Relaxed structures from a DFT study of interstitial He at the extrinsic stacking fault on (111) in GaAs (F-43m)

They can include metastable forms, forms that only their symmetry keeps from distorting, and reference structures, such as a clean host or a free molecule. Many lattices were held, and may come from another functional. Learned potentials proposed many of the starting structures, and made any amorphous part.

A periodic cell with the fault and a point defect at one site (84 As, 84 Ga and 1 He atoms), relaxed in r2SCAN:
169
Lattice="12.0318 -6.9465 0 0 13.8931 0 0 0 22.9622" pbc="T T T"
He 2.008 1.156 1.616
As 10.024 -3.473 2.437
As 8.031 -0.003 2.435
As 12.029 0.009 2.434
As 6.018 3.474 2.435
As 10.019 3.466 2.436
As 8.013 6.943 2.436
As 4.014 6.955 2.436
As 2.005 10.417 2.437
As 6.022 10.412 2.434
As 4.054 -0.026 2.453
As 2.005 3.523 2.453
As 11.989 6.922 2.451
Ga 12.027 -4.628 3.259
Ga 6.046 -1.175 3.265
Ga 10.034 -1.158 3.256
Ga 4.016 2.318 3.258
Ga 8.018 2.31 3.255
Ga 12.028 2.32 3.255
Ga 2.005 5.823 3.266
Ga 6.01 5.788 3.255
Ga 9.998 5.772 3.267
Ga 4.014 9.267 3.255
Ga 8.024 9.257 3.256
Ga 2.005 12.73 3.258
As 8.021 -4.631 5.711
As 12.03 -4.63 5.713
As 2.005 -1.159 5.713
As 6.022 -1.161 5.717
As 10.028 -1.157 5.712
As 4.013 2.318 5.713
As 8.02 2.316 5.711
As 12.03 2.317 5.711
As 2.005 5.796 5.718
As 6.015 5.789 5.711
As 10.021 5.786 5.719
As 4.011 9.264 5.711
Ga 10.025 -5.789 6.537
Ga 4.012 -2.315 6.536
Ga 8.026 -2.317 6.54
Ga 2.006 1.159 6.533
Ga 6.017 1.157 6.536
Ga 10.026 1.159 6.535
Ga 0.001 4.632 6.537
Ga 4.01 4.634 6.536
Ga 8.018 4.63 6.541
Ga 2.005 8.11 6.54
Ga 6.016 8.105 6.535
Ga -0.001 11.578 6.536
As 10.025 -5.789 9.006
As 4.01 -2.314 9.005
As 8.022 -2.316 9.008
As 2.004 1.158 9.003
As 6.014 1.158 9.005
As 10.024 1.158 9.004
As -0.001 4.632 9.006
As 4.009 4.632 9.006
As 8.017 4.631 9.008
As 12.029 4.632 9.005
As 2.003 8.108 9.008
As 6.014 8.106 9.004
Ga 12.03 -4.631 9.824
Ga 2.003 -1.157 9.824
Ga 6.015 -1.157 9.825
Ga 10.026 -1.157 9.826
Ga 4.008 2.316 9.824
Ga 8.019 2.315 9.826
Ga 12.028 2.316 9.826
Ga 2.004 5.791 9.825
Ga 6.013 5.791 9.826
Ga 10.024 5.789 9.825
Ga 4.009 9.264 9.825
Ga 8.019 9.261 9.826
As 8.018 -4.631 12.278
As 12.03 -4.631 12.277
As 2.004 -1.157 12.277
As 6.015 -1.157 12.278
As 10.025 -1.156 12.278
As 4.009 2.316 12.277
As 8.02 2.315 12.278
As 12.029 2.315 12.278
As 2.004 5.79 12.278
As 6.014 5.79 12.278
As 10.024 5.789 12.278
As 4.01 9.262 12.278
Ga 6.014 -3.473 13.102
Ga 10.024 -3.473 13.1
Ga 4.009 0.001 13.101
Ga 8.019 0 13.103
Ga 12.03 0 13.102
Ga 2.003 3.474 13.102
Ga 6.015 3.473 13.099
Ga 10.024 3.474 13.102
Ga 4.009 6.947 13.103
Ga 8.019 6.947 13.103
Ga 12.029 6.946 13.1
Ga 2.003 10.419 13.099
As 6.014 -3.473 15.571
As 10.023 -3.472 15.568
As -0.001 0 15.569
As 4.01 0.001 15.57
As 8.02 0.001 15.572
As 2.005 3.474 15.571
As 6.018 3.475 15.567
As 10.027 3.474 15.571
As -0.001 6.946 15.571
As 4.01 6.946 15.572
As 8.021 6.947 15.572
As 2.005 10.417 15.568
Ga 8.02 -4.63 16.391
Ga 12.028 -4.629 16.386
Ga 6.015 -1.158 16.392
Ga 10.026 -1.157 16.391
Ga 4.014 2.318 16.386
Ga 8.022 2.317 16.391
Ga 2.005 5.789 16.392
Ga 6.017 5.789 16.391
Ga 10.027 5.79 16.392
Ga 0 9.261 16.391
Ga 4.01 9.262 16.392
Ga 2.005 12.732 16.386
As 8.021 -4.63 18.847
As 12.027 -4.627 18.838
As 6.017 -1.158 18.847
As 10.026 -1.156 18.847
As 4.017 2.32 18.838
As 8.022 2.317 18.846
As 2.005 5.79 18.847
As 6.017 5.789 18.847
As 10.027 5.789 18.847
As 0 9.261 18.846
As 4.011 9.261 18.847
As 2.006 12.729 18.838
Ga 2.007 1.159 19.627
Ga 10.026 -5.788 19.664
Ga 4.012 -2.317 19.664
Ga 8.022 -2.315 19.666
Ga 6.018 1.158 19.664
Ga 10.027 1.159 19.665
Ga 0 4.633 19.664
Ga 4.011 4.634 19.664
Ga 8.022 4.632 19.666
Ga 2.006 8.105 19.667
Ga 6.017 8.104 19.666
Ga 0 11.577 19.664
As 10.024 -5.788 22.121
As 8.023 -2.316 22.122
As 2.008 1.159 22.068
As 6.02 1.158 22.12
As 10.027 1.16 22.122
As -0.001 4.636 22.12
As 4.012 4.636 22.12
As 8.02 4.632 22.122
As 2.006 8.106 22.123
As 6.017 8.105 22.122
As -0.001 11.576 22.12
As 4.013 11.574 22.12
Ga 6.019 -3.473 22.939
Ga 10.029 -3.473 22.943
Ga 4.018 -0.004 22.937
Ga 8.024 0 22.941
Ga 2.006 3.481 22.937
Ga 6.015 3.474 22.939
Ga 10.026 3.475 22.942
Ga 8.021 6.946 22.942
Ga 12.029 6.945 22.934
Ga 0 6.95 22.939
Ga 4.012 6.95 22.941
Ga 2.006 10.422 22.943
